Relaxed structures from a DFT study of H on S's site in free-standing monolayer 1T-SnS2

They can include metastable forms and reference structures, such as a clean host or a free molecule. Learned potentials proposed many of the starting structures, and made any amorphous part.

A slab (HS71Sn36, charge +2, net moment 1 μB), relaxed in r2SCAN+rVV10:
108
Lattice="21.931 0 0 -10.9655 18.9928 0 0 0 19" pbc="T T F"
S 3.789 4.28 7.901
S 18.144 4.28 7.902
S 1.817 1.023 8.043
S 20.116 1.023 8.044
S 0.001 4.127 7.985
S -1.836 7.371 8.024
S 1.838 7.371 8.023
S 5.5 1.049 8.064
S 16.434 1.05 8.065
S 9.151 1.066 8.098
S 12.783 1.066 8.098
S 7.359 4.236 8.079
S 10.967 4.242 8.12
S 14.575 4.237 8.08
S 5.521 7.416 8.073
S 9.155 7.409 8.133
S 12.779 7.409 8.134
S 16.412 7.416 8.074
S -3.672 10.546 8.094
S 0.001 10.542 8.066
S 3.674 10.547 8.093
S 7.332 10.568 8.139
S 14.601 10.568 8.139
S -5.499 13.707 8.119
S -1.835 13.707 8.092
S 1.837 13.707 8.091
S 5.501 13.707 8.118
S -7.317 16.868 8.106
S -3.655 16.869 8.092
S 0.001 16.879 8.095
S 3.658 16.869 8.092
S 7.32 16.868 8.105
S 10.967 10.573 8.165
S 9.155 13.736 8.156
S 12.779 13.736 8.156
S 10.967 16.953 8.172
Sn 2.021 3.212 9.215
Sn 19.912 3.212 9.216
Sn 5.542 3.161 9.501
Sn 16.391 3.161 9.502
Sn 0.001 6.314 9.459
Sn 3.684 6.353 9.482
Sn 18.249 6.353 9.484
Sn -1.824 9.491 9.522
Sn 1.826 9.491 9.521
Sn 0.001 12.659 9.545
Sn -7.295 18.98 9.53
Sn -3.637 18.981 9.542
Sn 3.64 18.981 9.542
Sn 7.297 18.98 9.53
Sn 9.157 3.167 9.583
Sn 12.776 3.167 9.584
Sn 7.332 6.344 9.573
Sn 10.967 6.343 9.615
Sn 14.601 6.344 9.574
Sn 5.496 9.51 9.583
Sn 9.146 9.511 9.626
Sn 12.787 9.511 9.626
Sn 16.438 9.51 9.584
Sn -7.313 12.672 9.621
Sn -3.651 12.662 9.575
Sn 3.653 12.662 9.574
Sn 7.315 12.672 9.621
Sn 10.967 12.672 9.644
Sn -9.141 15.845 9.618
Sn -5.472 15.823 9.574
Sn -1.82 15.819 9.561
Sn 1.823 15.819 9.561
Sn 5.475 15.823 9.574
Sn 9.143 15.846 9.617
Sn 0.001 18.982 9.569
Sn 0.002 0.068 9.677
H 0.002 1.628 10.553
S 3.592 2.157 10.914
S 18.341 2.156 10.915
S -1.804 5.144 10.858
S 1.807 5.144 10.858
S 7.294 2.107 11.023
S 14.639 2.107 11.024
S 5.456 5.259 10.973
S 16.477 5.259 10.974
S -3.626 8.4 11.002
S 0.001 8.379 10.972
S 3.628 8.4 11.001
S -1.813 11.577 11.02
S 1.816 11.576 11.02
S -3.644 14.773 11.039
S 0.001 14.757 11.026
S 3.647 14.772 11.039
S -1.831 17.935 11.031
S 1.833 17.934 11.031
S -5.478 17.961 11.025
S 5.481 17.961 11.025
S 10.966 2.099 11.051
S 9.128 5.27 11.059
S 12.805 5.27 11.059
S 7.295 8.434 11.06
S 10.966 8.443 11.091
S 14.638 8.434 11.061
S -5.46 11.603 11.062
S 5.462 11.603 11.061
S 9.129 11.619 11.098
S 12.804 11.619 11.099
S -7.295 14.796 11.07
S 7.297 14.796 11.069
S 10.966 14.802 11.093
S -9.101 17.978 11.064
S 9.104 17.978 11.064

A slab (HS71Sn36, charge +1), relaxed in r2SCAN+rVV10:
108
Lattice="21.931 0 0 -10.9655 18.9928 0 0 0 19" pbc="T T F"
S 3.784 4.276 7.928
S 18.147 4.276 7.93
S 0 4.126 8.016
S -1.834 7.365 8.048
S 1.834 7.365 8.048
S 1.817 1.027 8.065
S 20.113 1.027 8.068
S 5.496 1.052 8.088
S 9.145 1.061 8.117
S 12.787 1.06 8.119
S 16.436 1.052 8.092
S 7.351 4.228 8.092
S 10.966 4.229 8.127
S 14.58 4.228 8.095
S 5.514 7.409 8.079
S 9.151 7.401 8.122
S 12.78 7.4 8.122
S 16.417 7.409 8.079
S -3.661 10.541 8.097
S 0 10.535 8.083
S 3.662 10.542 8.098
S 7.324 10.565 8.121
S 10.965 10.567 8.135
S 14.607 10.564 8.119
S -5.487 13.714 8.111
S -1.828 13.707 8.099
S 1.829 13.707 8.101
S 5.488 13.714 8.114
S 9.147 13.74 8.134
S 12.783 13.74 8.132
S -7.315 16.879 8.108
S -3.654 16.877 8.103
S 0.001 16.88 8.107
S 3.655 16.878 8.107
S 7.314 16.879 8.113
S 10.965 16.958 8.171
Sn 2.02 3.209 9.247
Sn 19.911 3.209 9.249
Sn 5.543 3.16 9.527
Sn 16.387 3.161 9.531
Sn 0 6.314 9.489
Sn 3.686 6.354 9.501
Sn 18.245 6.355 9.501
Sn -1.826 9.491 9.544
Sn 1.827 9.491 9.544
Sn 9.154 3.167 9.591
Sn 12.777 3.167 9.593
Sn 7.329 6.342 9.567
Sn 10.965 6.341 9.598
Sn 14.602 6.343 9.568
Sn 5.494 9.508 9.571
Sn 9.142 9.51 9.598
Sn 12.788 9.51 9.598
Sn 16.438 9.508 9.57
Sn -7.314 12.673 9.587
Sn -3.653 12.658 9.568
Sn 0 12.655 9.561
Sn 3.654 12.658 9.57
Sn 7.314 12.673 9.59
Sn 10.965 12.676 9.604
Sn -9.143 15.844 9.601
Sn -5.477 15.822 9.574
Sn -1.824 15.818 9.568
Sn 1.824 15.818 9.57
Sn 5.477 15.822 9.579
Sn 9.142 15.844 9.603
Sn -7.294 18.977 9.555
Sn -3.64 18.981 9.569
Sn 0 18.984 9.582
Sn 3.64 18.982 9.573
Sn 7.294 18.977 9.56
Sn 0 0.06 9.69
H 0.001 1.622 10.569
S 3.592 2.152 10.938
S 18.339 2.153 10.941
S -1.807 5.145 10.885
S 1.807 5.145 10.884
S 7.299 2.109 11.039
S 14.631 2.11 11.043
S 5.46 5.263 10.987
S 16.472 5.263 10.988
S -3.636 8.405 11.009
S 0 8.382 10.991
S 3.635 8.404 11.01
S 7.299 8.438 11.046
S 14.632 8.438 11.046
S -5.472 11.602 11.043
S -1.821 11.583 11.024
S 1.821 11.582 11.025
S 5.472 11.602 11.045
S -3.649 14.767 11.037
S -0.001 14.759 11.034
S 3.648 14.767 11.04
S -1.827 17.93 11.042
S 1.826 17.93 11.044
S -5.477 17.951 11.034
S 5.477 17.951 11.039
S 10.965 2.104 11.061
S 9.13 5.278 11.055
S 12.801 5.279 11.056
S 10.966 8.448 11.066
S 9.133 11.619 11.065
S 12.799 11.619 11.064
S -7.302 14.786 11.052
S 7.303 14.785 11.055
S 10.966 14.794 11.072
S -9.105 17.966 11.068
S 9.106 17.967 11.071

A slab (HS71Sn36, net moment 1 μB), relaxed in r2SCAN+rVV10:
108
Lattice="21.931 0 0 -10.9655 18.9928 0 0 0 19" pbc="T T F"
S 3.807 4.317 7.92
S 1.835 1.089 8.012
S -0.01 4.215 8.029
S 16.417 1.049 8.131
S 19.996 1.041 8.063
S 5.485 1.061 8.083
S 9.138 1.062 8.129
S 12.775 1.056 8.138
S 7.357 4.234 8.099
S 10.98 4.224 8.142
S 14.629 4.216 8.146
S 18.3 4.194 8.149
S -1.837 7.381 8.099
S 1.834 7.398 8.077
S 5.52 7.425 8.094
S 9.158 7.397 8.131
S 12.803 7.385 8.143
S 16.452 7.373 8.135
S -3.659 10.546 8.122
S -0.008 10.549 8.112
S 14.622 10.548 8.131
S 3.658 10.551 8.121
S 7.32 10.56 8.132
S 10.971 10.556 8.137
S -5.487 13.717 8.119
S -1.837 13.714 8.123
S 1.817 13.711 8.124
S 5.469 13.706 8.129
S 9.135 13.722 8.136
S 12.784 13.726 8.129
S -7.323 16.88 8.094
S -3.662 16.879 8.112
S -0.013 16.882 8.127
S 3.632 16.872 8.125
S 7.286 16.858 8.124
S 10.947 16.883 8.123
Sn 1.992 3.276 9.188
Sn 3.634 0.005 9.535
Sn 5.525 3.171 9.523
Sn -0.005 6.321 9.528
Sn 3.682 6.374 9.519
Sn 10.9 18.987 9.55
Sn 7.305 -0.002 9.575
Sn 16.452 3.149 9.612
Sn 20.119 3.098 9.616
Sn 9.153 3.169 9.599
Sn 12.799 3.162 9.612
Sn 7.331 6.344 9.576
Sn 10.979 6.334 9.609
Sn 14.631 6.325 9.609
Sn 18.287 6.305 9.595
Sn -5.478 9.488 9.593
Sn -1.828 9.487 9.579
Sn 1.823 9.5 9.57
Sn 5.493 9.511 9.591
Sn 9.148 9.506 9.603
Sn 12.799 9.499 9.603
Sn -7.313 12.665 9.589
Sn -3.662 12.66 9.587
Sn -0.008 12.659 9.587
Sn 3.647 12.661 9.592
Sn 7.306 12.665 9.601
Sn 10.965 12.672 9.601
Sn -9.148 15.843 9.591
Sn -5.494 15.835 9.575
Sn -1.838 15.826 9.588
Sn 1.815 15.823 9.591
Sn 5.466 15.82 9.592
Sn 9.114 15.828 9.605
Sn -0.008 18.989 9.6
Sn 3.639 18.985 9.599
Sn 7.283 18.979 9.583
H -0.462 2.215 10.481
S 3.554 2.181 10.902
S 1.832 5.169 10.901
S 7.282 2.124 11.04
S -1.778 5.271 11.036
S 5.467 5.27 10.993
S -3.641 8.425 11.05
S 0.016 8.413 11.024
S 3.65 8.418 11.035
S -1.83 11.595 11.05
S -7.315 14.784 11.046
S -3.669 14.778 11.049
S -9.089 17.952 11.044
S -5.504 17.967 11.024
S 10.953 2.108 11.073
S 14.609 2.106 11.076
S 18.249 2.08 11.079
S 9.132 5.28 11.062
S 12.798 5.276 11.077
S 16.459 5.267 11.072
S 7.309 8.438 11.057
S 10.97 8.445 11.072
S 14.629 8.442 11.068
S -5.479 11.604 11.055
S 1.822 11.594 11.051
S 5.472 11.597 11.065
S 9.14 11.609 11.069
S 12.795 11.612 11.063
S -0.013 14.767 11.055
S 3.639 14.762 11.06
S 7.294 14.759 11.068
S 10.96 14.785 11.062
S -1.844 17.939 11.055
S 1.808 17.929 11.064
S 5.46 17.924 11.058
S 9.065 17.912 11.08

A slab (HS71Sn36, net moment 1 μB), relaxed in r2SCAN+rVV10:
108
Lattice="21.931 0 0 -10.9655 18.9928 0 0 0 19" pbc="T T F"
S 3.806 4.304 7.897
S 1.806 1.049 8.025
S 0.021 4.209 8.012
S 16.415 1.048 8.147
S 20.031 0.973 8.084
S 5.49 1.054 8.057
S 9.142 1.059 8.107
S 12.782 1.051 8.135
S 7.361 4.234 8.068
S 10.982 4.224 8.122
S 14.626 4.214 8.145
S 18.263 4.203 8.139
S -1.843 7.376 8.089
S 1.825 7.387 8.063
S 5.514 7.424 8.07
S 9.159 7.402 8.106
S 12.801 7.389 8.128
S 16.449 7.372 8.129
S -3.661 10.549 8.105
S -0.011 10.551 8.094
S 3.657 10.556 8.108
S 7.318 10.571 8.122
S 10.969 10.565 8.127
S 14.616 10.556 8.119
S -5.493 13.719 8.106
S -1.836 13.715 8.107
S 1.82 13.714 8.118
S 5.472 13.713 8.136
S 9.135 13.736 8.143
S 12.778 13.732 8.126
S -7.326 16.879 8.087
S -3.663 16.879 8.095
S -0.008 16.881 8.119
S 3.637 16.876 8.136
S 7.286 16.867 8.148
S 10.947 16.922 8.154
Sn 2.002 3.256 9.176
Sn 3.641 0.003 9.516
Sn 5.531 3.17 9.493
Sn -0.01 6.314 9.527
Sn 7.329 6.345 9.545
Sn 3.678 6.368 9.497
Sn 21.879 0.048 9.627
Sn 16.435 3.148 9.625
Sn 20.063 3.116 9.568
Sn 9.153 3.169 9.572
Sn 12.791 3.163 9.604
Sn 10.975 6.337 9.588
Sn 14.625 6.328 9.602
Sn 18.281 6.318 9.596
Sn -1.83 9.486 9.562
Sn 1.821 9.496 9.553
Sn 5.49 9.511 9.572
Sn 9.144 9.509 9.587
Sn 12.795 9.503 9.59
Sn 16.446 9.496 9.58
Sn -7.319 12.672 9.579
Sn -3.663 12.66 9.57
Sn -0.009 12.657 9.573
Sn 3.646 12.66 9.588
Sn 7.307 12.672 9.604
Sn 10.962 12.676 9.6
Sn -5.493 15.834 9.562
Sn -1.836 15.825 9.573
Sn 1.816 15.822 9.591
Sn 5.466 15.821 9.611
Sn 9.123 15.841 9.62
Sn 12.773 15.851 9.59
Sn -3.657 18.991 9.551
Sn -0.008 18.989 9.588
Sn 3.638 18.985 9.61
Sn 7.282 18.98 9.608
H -0.13 1.656 10.496
S 3.567 2.172 10.884
S 1.841 5.159 10.887
S 7.284 2.121 11.013
S -1.79 5.323 11.049
S 5.469 5.269 10.964
S 9.127 5.281 11.035
S -3.65 8.441 11.04
S 0.015 8.416 11.009
S 3.651 8.412 11.015
S 7.306 8.434 11.034
S -5.485 11.616 11.042
S -1.832 11.596 11.033
S 1.818 11.592 11.038
S -7.316 14.794 11.037
S -3.669 14.778 11.033
S -0.017 14.764 11.045
S -1.849 17.941 11.038
S -9.112 17.982 11.035
S -5.5 17.968 11.007
S 10.941 2.11 11.058
S 14.594 2.108 11.083
S 18.215 2.065 11.103
S 12.787 5.283 11.065
S 16.452 5.275 11.072
S 10.964 8.446 11.054
S 14.621 8.447 11.056
S 5.471 11.594 11.057
S 9.137 11.608 11.063
S 12.795 11.615 11.055
S 3.633 14.757 11.065
S 7.299 14.76 11.081
S 10.964 14.784 11.07
S 1.802 17.93 11.065
S 5.456 17.924 11.077
S 9.1 17.929 11.094

A slab (HS71Sn36, net moment 1 μB), relaxed in r2SCAN+rVV10:
108
Lattice="21.931 0 0 -10.9655 18.9928 0 0 0 19" pbc="T T F"
S 18.119 4.303 7.897
S 20.119 1.05 8.023
S -0.025 4.206 8.018
S 1.9 0.975 8.077
S 5.513 1.049 8.145
S 9.144 1.051 8.133
S 12.784 1.057 8.104
S 16.435 1.054 8.055
S 3.663 4.202 8.145
S 7.298 4.214 8.149
S 10.942 4.223 8.121
S 14.564 4.232 8.066
S -1.829 7.385 8.065
S 1.839 7.373 8.097
S 5.475 7.37 8.138
S 9.122 7.387 8.131
S 12.765 7.4 8.105
S 16.412 7.422 8.068
S 0.009 10.547 8.098
S 3.656 10.544 8.113
S -3.661 10.552 8.105
S 7.308 10.553 8.124
S 10.955 10.563 8.126
S 14.607 10.569 8.117
S -5.477 13.71 8.129
S -1.823 13.711 8.115
S 1.833 13.711 8.109
S 5.488 13.716 8.109
S 9.146 13.73 8.124
S 12.791 13.734 8.137
S -7.29 16.864 8.14
S -3.64 16.875 8.131
S 0.004 16.878 8.115
S 3.658 16.876 8.094
S 7.32 16.877 8.085
S 10.979 16.921 8.148
Sn 19.922 3.256 9.178
Sn 18.285 0.002 9.513
Sn 16.393 3.169 9.492
Sn 0.003 6.311 9.533
Sn 14.596 6.344 9.543
Sn 18.246 6.368 9.497
Sn 3.652 18.989 9.548
Sn 0.05 0.049 9.619
Sn 1.861 3.11 9.57
Sn 5.491 3.146 9.629
Sn 9.134 3.161 9.605
Sn 12.772 3.168 9.569
Sn 3.644 6.314 9.606
Sn 7.3 6.326 9.609
Sn 10.95 6.336 9.588
Sn -1.826 9.494 9.554
Sn 1.824 9.483 9.57
Sn 5.479 9.493 9.589
Sn 9.13 9.501 9.593
Sn 12.781 9.508 9.584
Sn 16.435 9.51 9.569
Sn -7.312 12.67 9.597
Sn -3.65 12.658 9.584
Sn 0.004 12.655 9.573
Sn 3.658 12.658 9.576
Sn 7.314 12.671 9.582
Sn 10.964 12.675 9.597
Sn -9.127 15.84 9.613
Sn -5.47 15.818 9.603
Sn -1.82 15.82 9.587
Sn 1.832 15.823 9.572
Sn 5.489 15.833 9.562
Sn 9.154 15.852 9.586
Sn -7.286 18.977 9.601
Sn -3.642 18.982 9.606
Sn 0.003 18.987 9.585
H 0.15 1.671 10.48
S 18.356 2.17 10.884
S -1.85 5.159 10.89
S 14.642 2.12 11.01
S 12.799 5.279 11.033
S 16.455 5.268 10.962
S -3.659 8.412 11.014
S -0.023 8.413 11.014
S 3.643 8.438 11.049
S 14.619 8.434 11.031
S -1.824 11.591 11.037
S 1.825 11.595 11.038
S 5.481 11.616 11.048
S 0.012 14.763 11.044
S 3.664 14.778 11.035
S 7.313 14.795 11.037
S 1.844 17.94 11.036
S 5.495 17.968 11.005
S 9.11 17.985 11.03
S 3.708 2.06 11.103
S 7.333 2.104 11.083
S 10.985 2.108 11.056
S 1.781 5.314 11.055
S 5.474 5.27 11.079
S 9.14 5.28 11.068
S 7.306 8.446 11.063
S 10.963 8.445 11.054
S -5.477 11.593 11.052
S 9.132 11.615 11.056
S 12.79 11.608 11.059
S -7.304 14.759 11.074
S -3.638 14.755 11.059
S 10.963 14.784 11.066
S -9.104 17.927 11.088
S -5.46 17.921 11.072
S -1.807 17.927 11.061

A slab (HS71Sn36, charge +1), relaxed in HSE06:
108
Lattice="21.9573 0 0 -10.9787 19.0156 0 0 0 19" pbc="T T F"
S 3.798 4.282 7.911
S 18.159 4.282 7.909
S 0 4.123 8.02
S -1.834 7.379 8.042
S 1.834 7.378 8.042
S 1.815 1.019 8.106
S 5.501 1.043 8.108
S 9.155 1.049 8.126
S 12.802 1.049 8.125
S 16.456 1.043 8.105
S 20.143 1.019 8.104
S 7.36 4.228 8.075
S 10.978 4.229 8.102
S 14.597 4.228 8.074
S 5.519 7.425 8.061
S 9.161 7.416 8.093
S 12.796 7.416 8.093
S 16.439 7.425 8.061
S -3.662 10.565 8.11
S 0 10.556 8.103
S 3.662 10.565 8.109
S 7.33 10.591 8.118
S 10.979 10.595 8.128
S 14.628 10.592 8.12
S -5.491 13.738 8.147
S -1.83 13.726 8.14
S 1.829 13.726 8.139
S 5.491 13.738 8.145
S -3.659 16.891 8.144
S 0 16.891 8.143
S 3.659 16.891 8.142
S 9.158 13.769 8.163
S 12.8 13.769 8.165
S -7.323 16.898 8.156
S 7.324 16.898 8.153
S 10.979 16.984 8.227
Sn 2.041 3.22 9.219
Sn 19.916 3.22 9.216
Sn 5.558 3.163 9.51
Sn 16.399 3.163 9.508
Sn 0 6.319 9.465
Sn 3.693 6.366 9.47
Sn 7.34 6.352 9.524
Sn 10.979 6.35 9.55
Sn 14.617 6.352 9.523
Sn 18.264 6.366 9.47
Sn -1.829 9.502 9.537
Sn 1.829 9.502 9.537
Sn 5.501 9.522 9.549
Sn 16.456 9.522 9.55
Sn 9.167 3.171 9.56
Sn 12.79 3.171 9.559
Sn 9.154 9.524 9.564
Sn 12.803 9.524 9.565
Sn -7.322 12.689 9.596
Sn -3.658 12.674 9.586
Sn 0 12.67 9.583
Sn 3.658 12.674 9.584
Sn 7.322 12.689 9.594
Sn 10.979 12.694 9.606
Sn -5.483 15.843 9.606
Sn -1.826 15.837 9.598
Sn 1.826 15.837 9.596
Sn 5.483 15.843 9.603
Sn -9.15 15.862 9.638
Sn 9.15 15.862 9.636
Sn -7.302 19.002 9.58
Sn -3.643 19.004 9.579
Sn 0 19.007 9.584
Sn 3.643 19.004 9.576
Sn 7.302 19.002 9.576
Sn 0 0.046 9.741
H 0 1.579 10.627
S -1.817 5.152 10.838
S 1.816 5.152 10.839
S 3.608 2.174 10.916
S 18.349 2.173 10.913
S 5.471 5.275 10.937
S 16.486 5.275 10.936
S 7.318 2.125 11.011
S 10.979 2.12 11.024
S 14.64 2.125 11.009
S 9.143 5.291 10.996
S 12.814 5.291 10.996
S -3.645 8.409 10.973
S 0 8.384 10.961
S 3.645 8.41 10.973
S 7.312 8.443 10.996
S 14.645 8.443 10.996
S 10.978 8.453 11.01
S -5.482 11.604 11.03
S -1.825 11.586 11.02
S 1.825 11.586 11.019
S 5.482 11.605 11.028
S 9.145 11.621 11.04
S 12.812 11.62 11.04
S -3.653 14.781 11.049
S 0 14.775 11.045
S 3.653 14.781 11.047
S -5.477 17.98 11.041
S -1.826 17.96 11.042
S 1.827 17.96 11.04
S 5.477 17.98 11.038
S -7.308 14.793 11.063
S 7.307 14.793 11.06
S 10.978 14.802 11.08
S -9.102 17.981 11.091
S 9.1 17.981 11.089

A slab (HS71Sn36, charge -1), relaxed in r2SCAN+rVV10:
108
Lattice="21.931 0 0 -10.9655 18.9928 0 0 0 19" pbc="T T F"
S 3.818 4.319 7.814
S 1.884 1.065 7.948
S -0.014 4.219 7.908
S 1.838 7.399 7.947
S 5.492 1.052 7.991
S 9.15 1.066 8.007
S 12.786 1.058 8.032
S 7.357 4.235 7.992
S 10.982 4.229 8.032
S -1.844 7.389 7.958
S 5.523 7.429 7.983
S 9.157 7.408 8.028
S 12.798 7.395 8.036
S 16.439 7.382 8.013
S -3.66 10.551 7.979
S 0 10.552 7.967
S 3.668 10.555 8.002
S 7.327 10.576 8.045
S 14.61 10.562 8.02
S -5.486 13.723 8.001
S -1.828 13.714 7.981
S 1.833 13.714 7.999
S 5.481 13.718 8.048
S -7.328 16.869 8.034
S -3.655 16.869 7.984
S 0.002 16.883 7.996
S 3.653 16.869 8.035
S 16.433 1.043 8.085
S 19.99 1.035 8.098
S 14.632 4.216 8.05
S 18.283 4.202 8.063
S 10.967 10.58 8.061
S 9.149 13.763 8.117
S 12.767 13.761 8.09
S 7.306 16.864 8.112
S 10.95 16.977 8.259
Sn 1.991 3.245 9.06
Sn 5.523 3.158 9.425
Sn -0.011 6.309 9.389
Sn 3.676 6.36 9.401
Sn -1.826 9.488 9.43
Sn 1.825 9.496 9.434
Sn -3.659 12.663 9.448
Sn -0.002 12.659 9.444
Sn -1.831 15.827 9.448
Sn 3.629 -0.001 9.479
Sn 16.448 3.146 9.542
Sn 20.09 3.117 9.542
Sn 9.152 3.169 9.486
Sn 12.798 3.164 9.507
Sn -3.65 6.321 9.478
Sn 7.327 6.343 9.467
Sn 10.976 6.339 9.501
Sn 14.628 6.33 9.5
Sn -5.479 9.498 9.462
Sn 5.492 9.509 9.482
Sn 9.148 9.513 9.513
Sn 12.796 9.509 9.504
Sn -7.31 12.674 9.49
Sn 3.655 12.663 9.481
Sn 7.311 12.674 9.533
Sn -5.492 15.84 9.473
Sn 1.825 15.826 9.471
Sn 5.48 15.829 9.534
Sn -3.65 18.988 9.452
Sn -0.001 18.99 9.476
Sn 3.646 18.988 9.514
Sn 10.967 12.691 9.563
Sn -9.141 15.867 9.607
Sn 9.128 15.859 9.642
Sn 7.306 18.983 9.589
Sn -0.037 0.096 9.848
H -0.507 2.427 10.511
S 3.58 2.201 10.821
S 1.822 5.16 10.771
S 7.302 2.129 10.931
S -1.8 5.348 10.928
S 5.471 5.274 10.882
S -3.646 8.45 10.914
S 0.017 8.42 10.878
S 3.642 8.411 10.912
S -5.458 11.595 10.93
S -1.823 11.594 10.903
S 1.818 11.591 10.918
S -3.645 14.771 10.919
S -0.011 14.763 10.918
S -1.821 17.935 10.924
S -5.442 17.966 10.922
S 10.95 2.109 10.958
S 14.583 2.122 10.992
S 18.212 2.12 11.047
S 9.133 5.282 10.95
S 12.791 5.284 10.968
S 16.446 5.293 10.97
S 7.305 8.433 10.953
S 10.971 8.441 10.971
S 14.633 8.449 10.951
S 5.455 11.577 10.966
S 9.136 11.589 11.003
S 12.811 11.595 10.983
S -7.263 14.736 10.973
S 7.265 14.72 11.03
S 3.624 14.755 10.961
S 1.795 17.928 10.953
S 5.418 17.929 11.006
S 10.973 14.753 11.075
S -8.864 17.842 11.127
S 8.914 17.829 11.186

A slab (HS71Sn36, charge -1), relaxed in r2SCAN+rVV10:
108
Lattice="21.931 0 0 -10.9655 18.9928 0 0 0 19" pbc="T T F"
S 3.812 4.315 7.807
S 1.809 1.047 7.909
S 5.495 1.057 7.948
S 0.03 4.272 7.943
S 9.144 1.063 8.012
S 7.362 4.234 7.976
S 10.99 4.222 8.045
S -1.857 7.384 8.038
S 1.819 7.403 7.992
S 5.509 7.425 7.984
S 9.16 7.395 8.018
S 14.62 10.542 8.02
S -3.657 10.552 8.011
S -0.02 10.566 8
S 3.659 10.566 8.017
S 7.315 10.569 8.03
S 10.969 10.556 8.03
S -5.489 13.717 7.988
S -1.835 13.723 8.003
S 1.82 13.725 8.022
S 5.47 13.717 8.049
S 12.779 13.716 8.013
S -7.321 16.87 7.962
S -3.658 16.883 7.982
S -0.006 16.89 8.026
S 20.019 0.966 8.104
S 12.787 1.052 8.066
S 16.42 1.061 8.127
S 14.659 4.207 8.122
S 16.467 7.346 8.092
S 12.813 7.376 8.056
S 9.129 13.735 8.054
S 3.633 16.89 8.062
S 7.28 16.879 8.099
S 10.943 16.902 8.066
S 18.337 4.164 8.259
Sn 1.97 3.271 9.055
Sn 3.624 0.005 9.39
Sn 7.302 0.002 9.443
Sn 5.512 3.172 9.394
Sn 3.661 6.372 9.418
Sn -5.497 15.837 9.44
Sn 10.959 0.002 9.502
Sn 21.874 0.016 9.546
Sn 9.146 3.17 9.482
Sn 12.797 3.163 9.541
Sn -0.022 6.312 9.478
Sn 7.322 6.343 9.455
Sn 10.978 6.334 9.506
Sn -5.479 9.494 9.494
Sn -1.829 9.485 9.484
Sn 1.818 9.506 9.461
Sn 5.485 9.51 9.484
Sn 9.143 9.504 9.492
Sn 12.798 9.495 9.498
Sn -7.315 12.667 9.464
Sn -3.663 12.661 9.463
Sn -0.01 12.662 9.472
Sn 3.644 12.666 9.495
Sn 7.304 12.67 9.513
Sn 10.961 12.672 9.497
Sn -1.839 15.83 9.469
Sn 1.817 15.829 9.501
Sn 5.466 15.825 9.537
Sn 9.114 15.84 9.549
Sn 12.779 15.84 9.479
Sn 14.613 0.001 9.558
Sn 18.257 0.004 9.601
Sn 16.465 3.145 9.649
Sn -3.63 6.311 9.608
Sn 14.64 6.321 9.562
Sn -1.771 3.09 9.844
H 0.012 1.518 10.515
S 3.548 2.169 10.767
S 1.862 5.168 10.816
S 7.269 2.121 10.912
S 5.469 5.27 10.873
S 9.12 5.282 10.946
S 3.662 8.424 10.931
S 7.307 8.435 10.942
S 0.038 8.461 10.929
S -5.493 11.636 10.937
S -1.834 11.616 10.936
S 1.822 11.612 10.943
S 12.797 11.615 10.948
S -7.309 14.779 10.918
S -3.676 14.785 10.92
S -0.023 14.77 10.946
S -9.07 17.931 10.928
S -1.858 17.944 10.937
S -5.503 17.968 10.885
S 10.917 2.11 10.977
S 14.548 2.106 11.044
S 12.768 5.29 11.003
S 10.96 8.449 10.963
S -3.672 8.501 10.979
S 14.609 8.465 10.982
S 5.47 11.592 10.966
S 9.139 11.601 10.966
S 3.625 14.75 10.978
S 7.298 14.734 11.004
S 10.974 14.763 10.971
S 1.789 17.926 10.987
S 5.439 17.891 11.027
S 16.428 5.298 11.077
S -1.78 5.562 11.128
S 9.111 17.88 11.054
S 18.068 1.978 11.193
